Relaxed surfaces of AgPdTeO6 (P-31c)

Miller indices refer to the conventional cell with roughly a = 5.3 Å, c = 9.7 Å. A slab's termination, or an adsorbate's site, needn't be the most stable one. Unless it was free, the lattice is the bulk crystal's, which may come from another functional.

A (0001) slab with O added as an adsorbate (4 Ag, 25 O, 4 Pd and 4 Te atoms), relaxed in RPBE with the first 25 atoms held:
37
Lattice="5.2784 0 0 0 9.1424 0 0 0 24.5296" pbc="T T F"
Ag 4.934 9.11 6.391
O 1.711 9.116 7.341
O 3.909 1.721 7.366
O 1.311 2.764 7.396
O 4.289 4.542 7.407
O 1.308 6.236 7.398
O 3.958 7.317 7.357
Te 2.303 1.505 8.508
Pd 4.948 3.027 8.508
Te 4.978 6.023 8.475
Pd 2.311 7.578 8.489
O 3.045 0.019 9.549
O 0.67 1.606 9.637
O 3.265 2.88 9.617
O 0.376 4.557 9.615
O 3.339 6.239 9.639
O 0.627 7.451 9.586
Ag 2.634 4.594 10.99
Ag 0.005 9.12 11.039
O 2.263 0.015 12.414
O 4.653 1.691 12.412
O 1.969 2.965 12.393
O 2.012 6.263 12.443
O 4.578 7.474 12.391
O 4.873 4.552 12.48
Pd 2.951 1.542 13.52
Te 0.327 3.06 13.499
Pd 0.335 6.138 13.532
Te 2.936 7.687 13.559
O 3.63 0.027 14.619
O 1.312 1.804 14.626
O 1.042 4.602 14.642
O 1.313 7.491 14.619
O 3.979 2.873 14.654
O 3.939 6.363 14.663
Ag 2.884 4.582 15.662
O 4.148 4.562 17.046

A (0001) slab with O added as an adsorbate (4 Ag, 25 O, 4 Pd and 4 Te atoms), relaxed in RPBE with the first 25 atoms held:
37
Lattice="5.2784 0 0 0 9.1424 0 0 0 24.5296" pbc="T T F"
Ag 4.934 9.11 6.391
O 1.711 9.116 7.341
O 3.909 1.721 7.366
O 1.311 2.764 7.396
O 4.289 4.542 7.407
O 1.308 6.236 7.398
O 3.958 7.317 7.357
Te 2.303 1.505 8.508
Pd 4.948 3.027 8.508
Te 4.978 6.023 8.475
Pd 2.311 7.578 8.489
O 3.045 0.019 9.549
O 0.67 1.606 9.637
O 3.265 2.88 9.617
O 0.376 4.557 9.615
O 3.339 6.239 9.639
O 0.627 7.451 9.586
Ag 2.634 4.594 10.99
Ag 0.005 9.12 11.039
O 2.263 0.015 12.414
O 4.653 1.691 12.412
O 1.969 2.965 12.393
O 2.012 6.263 12.443
O 4.578 7.474 12.391
O 4.873 4.552 12.48
Pd 2.948 1.542 13.513
Te 0.336 3.06 13.496
Pd 0.344 6.127 13.538
Te 2.946 7.685 13.561
O 3.63 0.029 14.619
O 1.29 1.784 14.618
O 3.95 2.936 14.64
O 1.316 7.492 14.612
O 0.969 4.58 14.664
O 3.973 6.347 14.667
Ag 3.055 4.546 15.66
O 2.41 5.608 17.062

A (0001) slab with O added as an adsorbate (4 Ag, 25 O, 4 Pd and 4 Te atoms), relaxed in RPBE with the first 25 atoms held:
37
Lattice="5.2784 0 0 0 9.1424 0 0 0 24.5296" pbc="T T F"
Ag 4.934 9.11 6.391
O 1.711 9.116 7.341
O 3.909 1.721 7.366
O 1.311 2.764 7.396
O 4.289 4.542 7.407
O 1.308 6.236 7.398
O 3.958 7.317 7.357
Te 2.303 1.505 8.508
Pd 4.948 3.027 8.508
Te 4.978 6.023 8.475
Pd 2.311 7.578 8.489
O 3.045 0.019 9.549
O 0.67 1.606 9.637
O 3.265 2.88 9.617
O 0.376 4.557 9.615
O 3.339 6.239 9.639
O 0.627 7.451 9.586
Ag 2.634 4.594 10.99
Ag 0.005 9.12 11.039
O 2.263 0.015 12.414
O 4.653 1.691 12.412
O 1.969 2.965 12.393
O 2.012 6.263 12.443
O 4.578 7.474 12.391
O 4.873 4.552 12.48
Te 0.32 3.122 13.443
Pd 0.318 6.155 13.543
Te 2.932 7.661 13.538
Pd 3.034 1.491 13.578
O 1.314 7.502 14.622
O 3.705 9.102 14.622
O 4.13 2.776 14.704
O 0.928 4.605 14.677
O 3.918 6.335 14.675
O 1.472 1.759 14.935
Ag 2.95 4.48 15.549
O 1.816 2.381 16.046

A (0001) slab with CO added as an adsorbate (4 Ag, 1 C, 25 O, 4 Pd and 4 Te atoms), relaxed in RPBE with the first 25 atoms held:
38
Lattice="5.2784 0 0 0 9.1424 0 0 0 24.5296" pbc="T T F"
Ag 4.934 9.11 6.391
O 1.711 9.116 7.341
O 3.909 1.721 7.366
O 1.311 2.764 7.396
O 4.289 4.542 7.407
O 1.308 6.236 7.398
O 3.958 7.317 7.357
Te 2.303 1.505 8.508
Pd 4.948 3.027 8.508
Te 4.978 6.023 8.475
Pd 2.311 7.578 8.489
O 3.045 0.019 9.549
O 0.67 1.606 9.637
O 3.265 2.88 9.617
O 0.376 4.557 9.615
O 3.339 6.239 9.639
O 0.627 7.451 9.586
Ag 2.634 4.594 10.99
Ag 0.005 9.12 11.039
O 2.263 0.015 12.414
O 4.653 1.691 12.412
O 1.969 2.965 12.393
O 2.012 6.263 12.443
O 4.578 7.474 12.391
O 4.873 4.552 12.48
Te 2.945 7.627 13.383
Pd 2.94 1.598 13.533
Te 0.314 3.037 13.55
Pd 0.226 6.089 13.55
O 1.286 1.784 14.65
O 3.956 2.907 14.648
O 3.864 6.342 14.613
O 0.898 4.575 14.693
O 3.488 9.095 14.863
O 1.646 7.797 14.999
C 2.414 8.698 15.698
Ag 2.895 4.541 15.831
O 2.257 9.045 16.832

A (0001) slab with CO added as an adsorbate (4 Ag, 1 C, 25 O, 4 Pd and 4 Te atoms), relaxed in RPBE with the first 25 atoms held:
38
Lattice="5.2784 0 0 0 9.1424 0 0 0 24.5296" pbc="T T F"
Ag 4.934 9.11 6.391
O 1.711 9.116 7.341
O 3.909 1.721 7.366
O 1.311 2.764 7.396
O 4.289 4.542 7.407
O 1.308 6.236 7.398
O 3.958 7.317 7.357
Te 2.303 1.505 8.508
Pd 4.948 3.027 8.508
Te 4.978 6.023 8.475
Pd 2.311 7.578 8.489
O 3.045 0.019 9.549
O 0.67 1.606 9.637
O 3.265 2.88 9.617
O 0.376 4.557 9.615
O 3.339 6.239 9.639
O 0.627 7.451 9.586
Ag 2.634 4.594 10.99
Ag 0.005 9.12 11.039
O 2.263 0.015 12.414
O 4.653 1.691 12.412
O 1.969 2.965 12.393
O 2.012 6.263 12.443
O 4.578 7.474 12.391
O 4.873 4.552 12.48
Te 2.876 7.633 13.435
Pd 3.002 1.591 13.531
Te 0.343 3.063 13.55
Pd 0.288 6.148 13.564
O 1.346 7.569 14.633
O 1.341 1.806 14.655
O 4.026 2.821 14.712
O 0.944 4.607 14.69
O 3.925 6.484 14.693
Ag 2.995 4.611 15.709
O 2.116 2.862 18.111
C 1.385 1.942 18.192
O 0.656 1.031 18.297

A (0001) slab (4 Ag, 24 O, 4 Pd and 4 Te atoms), relaxed in RPBE with the first 25 atoms held:
36
Lattice="5.2784 0 0 0 9.1424 0 0 0 24.5296" pbc="T T F"
Ag 4.934 9.11 6.391
O 1.711 9.116 7.341
O 3.909 1.721 7.366
O 1.311 2.764 7.396
O 4.289 4.542 7.407
O 1.308 6.236 7.398
O 3.958 7.317 7.357
Te 2.303 1.505 8.508
Pd 4.948 3.027 8.508
Te 4.978 6.023 8.475
Pd 2.311 7.578 8.489
O 3.045 0.019 9.549
O 0.67 1.606 9.637
O 3.265 2.88 9.617
O 0.376 4.557 9.615
O 3.339 6.239 9.639
O 0.627 7.451 9.586
Ag 2.634 4.594 10.99
Ag 0.005 9.12 11.039
O 2.263 0.015 12.414
O 4.653 1.691 12.412
O 1.969 2.965 12.393
O 2.012 6.263 12.443
O 4.578 7.474 12.391
O 4.873 4.552 12.48
Pd 2.97 1.545 13.522
Te 0.336 3.066 13.522
Pd 0.327 6.136 13.541
Te 2.94 7.691 13.554
O 3.627 0.03 14.623
O 1.329 1.808 14.634
O 1.332 7.475 14.634
O 4.008 2.85 14.664
O 0.927 4.597 14.689
O 3.96 6.398 14.674
Ag 2.983 4.603 15.638

A (0001) slab with C added as an adsorbate (4 Ag, 1 C, 24 O, 4 Pd and 4 Te atoms), relaxed in RPBE with the first 25 atoms held:
37
Lattice="5.2784 0 0 0 9.1424 0 0 0 24.5296" pbc="T T F"
Ag 4.934 9.11 6.391
O 1.711 9.116 7.341
O 3.909 1.721 7.366
O 1.311 2.764 7.396
O 4.289 4.542 7.407
O 1.308 6.236 7.398
O 3.958 7.317 7.357
Te 2.303 1.505 8.508
Pd 4.948 3.027 8.508
Te 4.978 6.023 8.475
Pd 2.311 7.578 8.489
O 3.045 0.019 9.549
O 0.67 1.606 9.637
O 3.265 2.88 9.617
O 0.376 4.557 9.615
O 3.339 6.239 9.639
O 0.627 7.451 9.586
Ag 2.634 4.594 10.99
Ag 0.005 9.12 11.039
O 2.263 0.015 12.414
O 4.653 1.691 12.412
O 1.969 2.965 12.393
O 2.012 6.263 12.443
O 4.578 7.474 12.391
O 4.873 4.552 12.48
Pd 2.943 1.542 13.525
Te 0.332 3.052 13.481
Pd 0.344 6.132 13.536
Te 2.939 7.693 13.547
O 3.634 0.013 14.627
O 1.285 1.788 14.624
O 3.965 2.927 14.639
O 3.932 6.306 14.648
O 1.33 7.479 14.631
O 0.988 4.596 14.665
Ag 2.988 4.611 15.618
C 2.604 4.525 17.413

A (0001) slab with C added as an adsorbate (4 Ag, 1 C, 24 O, 4 Pd and 4 Te atoms), relaxed in RPBE with the first 25 atoms held:
37
Lattice="5.2784 0 0 0 9.1424 0 0 0 24.5296" pbc="T T F"
Ag 4.934 9.11 6.391
O 1.711 9.116 7.341
O 3.909 1.721 7.366
O 1.311 2.764 7.396
O 4.289 4.542 7.407
O 1.308 6.236 7.398
O 3.958 7.317 7.357
Te 2.303 1.505 8.508
Pd 4.948 3.027 8.508
Te 4.978 6.023 8.475
Pd 2.311 7.578 8.489
O 3.045 0.019 9.549
O 0.67 1.606 9.637
O 3.265 2.88 9.617
O 0.376 4.557 9.615
O 3.339 6.239 9.639
O 0.627 7.451 9.586
Ag 2.634 4.594 10.99
Ag 0.005 9.12 11.039
O 2.263 0.015 12.414
O 4.653 1.691 12.412
O 1.969 2.965 12.393
O 2.012 6.263 12.443
O 4.578 7.474 12.391
O 4.873 4.552 12.48
Te 0.422 3.114 13.41
Te 2.902 7.66 13.45
Pd 0.319 6.153 13.57
Pd 3.172 1.236 13.788
O 1.337 7.555 14.623
O 1.045 4.665 14.684
O 3.932 6.484 14.716
O 3.82 2.391 15.344
O 1.863 1.385 15.415
C 2.65 2.283 15.984
Ag 2.864 5.094 16.079
O 2.339 3.005 16.956

A (0001) slab with N added as an adsorbate (4 Ag, 1 N, 24 O, 4 Pd and 4 Te atoms), relaxed in RPBE with the first 25 atoms held:
37
Lattice="5.2784 0 0 0 9.1424 0 0 0 24.5296" pbc="T T F"
Ag 4.934 9.11 6.391
O 1.711 9.116 7.341
O 3.909 1.721 7.366
O 1.311 2.764 7.396
O 4.289 4.542 7.407
O 1.308 6.236 7.398
O 3.958 7.317 7.357
Te 2.303 1.505 8.508
Pd 4.948 3.027 8.508
Te 4.978 6.023 8.475
Pd 2.311 7.578 8.489
O 3.045 0.019 9.549
O 0.67 1.606 9.637
O 3.265 2.88 9.617
O 0.376 4.557 9.615
O 3.339 6.239 9.639
O 0.627 7.451 9.586
Ag 2.634 4.594 10.99
Ag 0.005 9.12 11.039
O 2.263 0.015 12.414
O 4.653 1.691 12.412
O 1.969 2.965 12.393
O 2.012 6.263 12.443
O 4.578 7.474 12.391
O 4.873 4.552 12.48
Pd 2.972 1.493 13.543
Te 0.33 3.108 13.459
Pd 0.336 6.147 13.548
Te 2.932 7.664 13.534
O 1.325 7.498 14.634
O 4.043 2.812 14.723
O 0.978 4.576 14.719
O 3.926 6.34 14.663
O 3.602 9.141 14.655
Ag 3.03 4.638 15.649
N 2.598 3.587 17.355
O 2.141 2.533 17.483

A (0001) slab with N added as an adsorbate (4 Ag, 1 N, 24 O, 4 Pd and 4 Te atoms), relaxed in RPBE with the first 25 atoms held:
37
Lattice="5.2784 0 0 0 9.1424 0 0 0 24.5296" pbc="T T F"
Ag 4.934 9.11 6.391
O 1.711 9.116 7.341
O 3.909 1.721 7.366
O 1.311 2.764 7.396
O 4.289 4.542 7.407
O 1.308 6.236 7.398
O 3.958 7.317 7.357
Te 2.303 1.505 8.508
Pd 4.948 3.027 8.508
Te 4.978 6.023 8.475
Pd 2.311 7.578 8.489
O 3.045 0.019 9.549
O 0.67 1.606 9.637
O 3.265 2.88 9.617
O 0.376 4.557 9.615
O 3.339 6.239 9.639
O 0.627 7.451 9.586
Ag 2.634 4.594 10.99
Ag 0.005 9.12 11.039
O 2.263 0.015 12.414
O 4.653 1.691 12.412
O 1.969 2.965 12.393
O 2.012 6.263 12.443
O 4.578 7.474 12.391
O 4.873 4.552 12.48
Te 2.897 7.654 13.435
Te 0.372 3.063 13.501
Pd 3.071 1.472 13.589
Pd 0.29 6.139 13.561
O 1.338 7.557 14.65
O 1.402 1.761 14.718
O 0.944 4.575 14.697
O 3.925 6.477 14.704
O 4.131 2.72 14.758
N 0.182 0.348 15.401
Ag 3.049 4.531 15.562
O 0.297 0.333 16.524

A (10-12) slab (8 Ag, 48 O, 8 Pd and 8 Te atoms, net moment 0.1 μB), relaxed in r2SCAN:
72
Lattice="5.173 0 0 0 13.0627 0 0 0 26.5624" pbc="T T F"
O 1.704 9.957 7.108
O 4.264 3.145 7.224
O 3.327 5.795 7.41
O 0.872 12.602 7.546
Pd 0.112 10.876 7.808
O 4.295 9.131 7.885
O 1.804 2.4 8.001
Te 2.807 4.14 7.987
Ag 0 6.886 8.247
Ag 2.651 0.382 8.436
O 1.04 4.739 8.518
O 3.537 11.469 8.572
Te 2.66 9.703 8.744
Pd 0.143 3.003 8.913
O 1.892 7.948 9.066
O 4.61 1.165 9.321
O 1.032 10.584 9.487
O 3.643 3.873 9.674
O 4.168 6.786 10.367
O 1.697 0.086 10.58
O 3.312 9.5 10.555
O 0.875 2.746 10.771
Pd 2.522 7.699 10.961
Te 0.108 0.991 11.172
O 1.516 6.001 11.233
O 4.353 12.343 11.424
Ag 2.586 3.847 11.677
Ag 0.049 10.368 11.66
O 0.852 8.392 11.831
O 3.669 1.679 11.951
Te 5.084 6.684 12.065
Pd 2.687 13.03 12.294
O 4.379 4.875 12.418
O 3.472 7.541 12.707
O 1.967 11.22 12.701
O 1.019 0.89 12.899
O 1.567 3.725 13.664
O 0.62 6.458 13.861
O 4.287 10.137 13.856
O 3.381 12.803 14.144
Pd 5.073 4.648 14.268
Te 2.675 10.994 14.498
O 4.09 2.936 14.612
O 1.734 9.286 14.731
Ag 0 0.769 14.886
Ag 2.538 7.311 14.902
O 3.407 5.335 15.138
O 1.071 11.677 15.329
Te 2.478 3.625 15.391
Pd 0.064 9.979 15.602
O 1.712 1.869 15.791
O 0.89 4.529 15.982
O 4.448 8.178 16.008
O 3.591 10.893 16.196
O 4.116 0.742 16.888
O 1.554 7.094 17.076
O 3.15 3.45 17.241
O 0.694 9.73 17.497
Pd 2.444 1.613 17.649
Te 5.099 7.975 17.818
O 4.223 6.209 17.991
O 1.547 12.939 18.044
Ag 5.109 4.234 18.126
Ag 2.586 10.792 18.315
Te 4.953 0.475 18.576
O 0.783 2.215 18.561
O 3.464 8.547 18.677
Pd 2.474 6.802 18.755
O 1.715 5.076 19.017
O 4.432 11.883 19.153
O 3.496 1.471 19.339
O 0.883 7.721 19.455

A (0001) slab (8 Ag, 48 O, 8 Pd and 8 Te atoms, net moment 7.3 μB), relaxed in r2SCAN:
72
Lattice="5.173 0 0 0 8.9599 0 0 0 33.411" pbc="T T F"
Ag 4.934 0.264 7.586
O 1.788 0.274 8.428
O 3.924 1.985 8.465
O 1.391 3.023 8.507
O 4.275 4.737 8.521
O 1.367 6.399 8.491
O 3.975 7.464 8.457
Te 4.964 6.184 9.547
Te 2.35 1.764 9.579
Pd 4.947 3.249 9.592
Pd 2.363 7.711 9.561
O 3.112 0.31 10.594
O 0.677 7.593 10.629
O 0.727 1.804 10.653
O 3.267 3.102 10.683
O 0.497 4.755 10.671
O 3.348 6.364 10.668
Ag 5.098 0.208 11.946
Ag 2.512 4.717 11.921
O 4.333 1.833 13.239
O 1.696 3.063 13.234
O 1.747 6.319 13.232
O 4.286 7.54 13.231
O 1.964 0.151 13.262
O 4.536 4.632 13.27
Pd 2.66 1.683 14.317
Te 0.08 3.176 14.317
Pd 0.076 6.162 14.315
Te 2.669 7.658 14.317
O 3.365 0.156 15.407
O 0.987 1.842 15.37
O 3.629 3.043 15.402
O 0.775 4.636 15.407
O 3.575 6.323 15.368
O 1.044 7.525 15.398
Ag 0 0.001 16.707
Ag 2.587 4.479 16.704
O 4.131 1.436 18.009
O 1.599 2.637 18.041
O 4.395 4.324 18.004
O 1.542 5.914 18.013
O 4.184 7.117 18.043
O 1.812 8.804 18.004
Te 2.506 1.304 19.094
Pd 5.099 2.796 19.094
Te 5.091 5.782 19.094
Pd 2.511 7.278 19.096
O 0.622 4.328 20.149
O 3.224 8.808 20.141
O 0.891 1.417 20.177
O 3.426 2.647 20.172
O 3.473 5.9 20.18
O 0.839 7.12 20.179
Ag 2.662 4.272 21.465
Ag 0.075 8.723 21.49
O 4.492 1.378 22.728
O 4.411 7.076 22.742
O 2.09 8.685 22.74
O 1.86 2.676 22.758
O 4.648 4.17 22.817
O 1.909 5.847 22.782
Pd 2.812 1.231 23.818
Te 0.237 2.715 23.832
Pd 0.224 5.729 23.85
Te 2.795 7.256 23.864
O 1.195 1.457 24.904
O 3.835 2.495 24.946
O 1.22 7.041 24.92
O 3.485 8.703 24.89
O 0.798 4.206 24.983
O 3.785 5.975 24.954
Ag 2.826 4.216 25.825

A (2-1-12) slab (10 Ag, 60 O, 10 Pd and 10 Te atoms, net moment 9.9 μB), relaxed in r2SCAN:
90
Lattice="8.9599 0 0 0 10.8219 0 0 0 25.7593" pbc="T T F"
O 5.093 1.549 6.232
Te 6.718 0.788 6.67
O 7.492 5.749 6.73
Pd 3.475 1.657 7.395
O 1.622 5.249 7.928
O 7.469 5.324 7.877
O 7.443 1.96 8.004
O 6.081 10.506 8.087
O 2.987 10.643 8.056
O 4.42 5.247 8.198
O 2.874 7.683 8.25
O 5.821 7.656 8.25
O 1.776 2.003 8.271
O 0.082 10.48 8.318
Ag 0.231 3.631 8.388
Ag 4.411 9.033 8.362
Te 2.875 5.977 9.102
Te 1.553 0.4 9.329
Pd 5.84 6.062 9.273
Pd 7.543 0.424 9.392
O 2.797 4.3 10.235
O 6.141 4.332 10.287
O 4.337 6.601 10.34
O 0.095 1.206 10.355
O 1.674 9.63 10.431
Ag 4.46 2.782 10.526
O 8.892 4.214 10.549
O 1.586 6.556 10.488
O 2.88 1.083 10.596
O 7.318 6.608 10.585
O 7.394 9.699 10.58
O 6.138 1.119 10.669
Ag 0.011 8.111 10.661
O 4.567 9.591 10.739
Pd 1.473 4.909 11.588
Te 7.441 4.949 11.606
Pd 3.025 10.303 11.768
Te 5.99 10.36 11.795
O 1.64 3.232 12.678
O 7.324 3.312 12.667
O 8.907 5.646 12.651
O 4.52 0.24 12.831
O 6.124 8.716 12.834
Ag 0 1.702 12.88
O 4.44 3.164 12.928
O 2.836 5.509 12.925
O 6.082 5.563 12.869
Ag 4.48 7.113 12.88
O 2.878 8.662 12.891
O 1.636 0.091 13.092
O 7.32 0.172 13.081
O 0.053 8.58 13.108
Te 2.97 3.865 13.964
Pd 5.935 3.923 13.991
Te 1.519 9.277 14.153
Pd 7.487 9.316 14.171
O 4.393 4.635 15.021
O 2.822 2.285 15.091
Ag 8.949 6.115 15.098
Ag 4.5 0.622 15.233
O 6.08 2.32 15.163
O 1.566 4.527 15.179
O 1.642 7.617 15.175
O 0.068 10.012 15.211
O 7.286 4.595 15.328
O 7.374 7.669 15.271
O 8.864 2.198 15.404
O 4.623 7.625 15.42
O 2.818 9.894 15.472
O 6.163 9.925 15.524
Pd 1.416 2.98 16.368
Te 7.407 3.003 16.43
Pd 3.12 8.164 16.486
Te 6.085 8.248 16.657
O 8.877 3.746 17.442
Ag 4.549 5.193 17.397
Ag 8.729 10.595 17.371
O 7.184 1.401 17.488
O 6.086 6.543 17.509
O 3.139 6.57 17.51
O 4.54 8.979 17.562
O 5.973 3.583 17.703
O 2.879 3.719 17.673
O 1.517 1.444 17.755
O 7.338 8.976 17.831
O 1.491 8.902 17.882
Pd 5.485 1.747 18.364
O 1.468 8.476 19.029
Te 2.242 2.615 19.089
O 3.866 1.855 19.527

A (10-13) slab (8 Ag, 48 O, 8 Pd and 8 Te atoms, net moment 0.1 μB), relaxed in r2SCAN with the first 29 atoms held:
72
Lattice="5.173 0 0 2.5865 16.4616 0 0 0 25.8915" pbc="T T F"
O 6.086 6.079 10.931
O 4.205 2.18 11.062
O 4.468 9.926 11.406
Te 5.173 11.738 11.437
O 6.086 13.452 11.537
Ag 5.173 15.548 11.652
O 1.673 1.183 11.767
Te 2.586 2.897 11.868
O 3.292 4.71 11.899
O 3.555 12.455 12.243
O 1.673 8.557 12.374
Pd 5.173 1.678 12.73
O 7.054 16.276 12.736
O 0.968 3.418 12.812
Ag 5.173 5.489 12.946
O 4.205 7.559 13.079
Pd 5.173 9.299 13.161
O 5.878 11.163 13.156
O 3.5 2.421 13.518
O 4.205 14.984 13.649
O 1.881 6.268 13.992
Te 2.586 8.08 14.024
O 3.5 9.795 14.124
Ag 2.586 11.891 14.239
O 6.846 13.987 14.354
O 0.705 1.052 14.486
Te 2.586 15.701 14.455
O 6.141 8.797 14.829
O 4.26 4.899 14.961
O 6.779 16.046 7.26
O 4.162 15.231 7.741
Pd 2.61 0.443 8.076
O 3.377 2.157 8.123
Ag 5.138 13.277 8.082
O 1.575 5.82 8.422
O 7.226 13.657 8.721
Te 2.586 15.539 8.823
O 0.849 0.843 8.987
O 4.266 4.944 9.046
Ag 5.139 2.856 9.082
O 5.79 8.383 9.093
Te 5.265 6.645 9.332
O 6.098 16.108 9.734
O 4.241 12.154 9.78
O 3.506 7.14 10.024
O 1.888 3.483 10.11
Pd 2.602 5.354 10.077
Ag 2.518 9.176 10.279
O 6.79 11.248 10.432
Pd 2.611 12.989 10.547
O 3.344 14.871 10.503
O 4.398 12.573 15.334
Pd 5.131 14.448 15.351
O 6.129 16.198 15.441
Ag 2.633 1.774 15.614
Pd 2.564 5.617 15.815
O 3.273 7.497 15.783
O 1.666 3.826 15.866
O 3.502 15.257 16.083
O 6.669 11.259 16.209
Te 5.075 4.327 16.556
O 4.536 2.584 16.743
O 6.066 6.032 16.831
Ag 5.13 8.195 16.806
O 4.179 10.201 16.911
Te 5.032 12.002 17.121
O 5.723 13.781 17.119
O 3.587 5.147 17.467
O 1.687 8.881 17.767
Pd 2.425 10.633 17.784
O 3.39 12.307 18.057
O 6.007 11.399 18.651

A (10-10) slab (6 Ag, 36 O, 6 Pd and 6 Te atoms, net moment 2.2 μB), relaxed in r2SCAN:
54
Lattice="5.173 0 0 0 9.5055 0 0 0 29.3331" pbc="T T F"
O 4.238 1.332 7.626
Pd 2.586 2.376 7.552
O 0.935 3.421 7.626
O 1.56 1.162 8.754
O 3.613 3.591 8.754
Te 0 2.376 8.913
O 4.373 6.056 10.011
O 0.8 8.203 10.011
Ag 2.677 4.788 10.245
Ag 2.496 9.47 10.245
O 4.391 1.348 10.376
O 0.782 3.405 10.376
Te 0 7.129 11.34
O 1.636 6.018 11.588
O 3.537 8.24 11.588
Pd 0 2.376 11.917
O 1.672 1.317 12.098
O 3.501 3.436 12.098
O 4.282 6.113 12.776
O 0.891 8.146 12.776
Pd 2.586 7.129 12.933
O 4.215 1.29 13.272
O 0.958 3.463 13.272
Te 2.586 2.376 13.408
O 1.909 6.045 14.462
O 3.264 8.213 14.462
Ag 0 0 14.667
Ag 0 4.753 14.667
O 1.909 1.292 14.871
O 3.264 3.461 14.871
Te 2.586 7.129 15.925
O 4.215 6.043 16.061
O 0.958 8.216 16.061
Pd 2.586 2.376 16.4
O 4.282 1.36 16.557
O 0.891 3.393 16.557
O 1.672 6.069 17.235
O 3.501 8.189 17.235
Pd 0 7.129 17.416
O 1.636 1.266 17.745
O 3.537 3.487 17.745
Te 0 2.376 17.993
O 4.391 6.101 18.958
O 0.782 8.157 18.958
Ag 2.677 0.036 19.088
Ag 2.496 4.717 19.088
O 4.373 1.303 19.322
O 0.8 3.45 19.322
Te 0 7.129 20.42
O 1.56 5.915 20.58
O 3.613 8.343 20.58
O 4.238 6.084 21.707
O 0.935 8.174 21.707
Pd 2.586 7.129 21.782

A (0001) slab (4 Ag, 24 O, 4 Pd and 4 Te atoms, net moment 3.9 μB), relaxed in r2SCAN with the first 18 atoms held:
36
Lattice="5.173 0 0 -2.5865 4.4799 0 0 0 32.1065" pbc="T T F"
Ag 0 0 11.953
O -0.913 1.645 13.257
O 1.618 2.867 13.257
O -0.705 4.448 13.257
Pd 2.586 1.493 14.329
Te 0 2.987 14.329
O 0.913 1.645 15.401
O -1.618 2.867 15.401
O 0.705 4.448 15.401
Ag 0 0 16.705
O 1.881 0.032 18.01
O 4.205 1.613 18.01
O 1.673 2.835 18.01
Te 2.586 1.493 19.082
Pd 0 2.987 19.082
O 3.292 0.032 20.154
O 0.968 1.613 20.154
O 3.5 2.835 20.154
Ag 0 0 7.519
O 2.028 0.033 8.379
O 4.13 1.74 8.379
O 1.601 2.707 8.379
Te 2.586 1.493 9.537
Pd 0 2.987 9.504
O 3.352 0.037 10.561
O 0.942 1.559 10.561
O 3.466 2.884 10.561
Ag 0 0 21.481
O -0.908 1.651 22.628
O 1.611 2.868 22.628
O -0.703 4.44 22.628
Pd 2.586 1.493 23.716
Te 0 2.987 23.798
O 0.958 1.661 24.778
O -1.627 2.819 24.778
O 0.669 4.479 24.778

A (10-11) slab (6 Ag, 36 O, 6 Pd and 6 Te atoms, net moment 3.9 μB), relaxed in r2SCAN with the first 22 atoms held:
54
Lattice="5.173 0 0 2.5865 10.5083 0 0 0 27.1241" pbc="T T F"
Ag 2.586 2.389 11.234
O 4.26 9.077 11.252
Pd 2.586 10.111 11.572
O 4.468 3.556 11.819
O 3.5 0.508 12.166
O 6.791 8.556 12.357
O 5.878 5.495 12.733
Te 5.173 9.475 12.923
O 1.618 2.881 13.25
Ag 2.586 6.688 13.261
O 3.555 10.495 13.271
Te 5.173 3.902 13.598
O 4.468 7.882 13.788
O 3.555 4.821 14.164
O 4.26 2.361 14.355
O 5.878 9.821 14.702
Pd 2.586 3.266 14.949
Ag 5.173 0.479 15.287
O 6.086 4.3 15.269
O 6.846 7.167 15.305
Pd 5.173 8.201 15.625
O 1.881 1.646 15.872
O 4.182 0.292 7.211
Pd 2.53 1.278 7.567
O 0.856 2.194 7.966
O 4.145 10.237 8.233
O 3.205 7.309 8.559
Te 5.115 0.745 8.815
Ag 5.08 8.464 9.149
O 3.487 1.808 9.177
O 4.179 4.777 9.192
Te 2.696 5.903 9.626
O 7.004 9.713 9.753
O 6.114 6.683 9.965
O 1.701 4.299 10.213
O 0.688 1.176 10.563
Pd 5.205 5.149 10.872
O 3.542 6.22 11.297
O 3.494 9.085 16.204
O 4.225 6.631 16.425
O 3.209 3.673 16.81
Te 2.6 7.516 17.08
O 3.966 1.054 17.317
O 6.173 8.615 17.28
Ag 5.168 4.926 17.352
Te 2.358 2.172 17.693
O 1.828 6.018 17.896
O 5.907 3.033 18.271
O 1.417 0.602 18.433
O 3.43 8.082 18.699
Pd 4.852 1.381 18.98
Ag 5.05 9.329 18.96
O 3.279 2.483 19.332
O 6.627 10.34 19.72
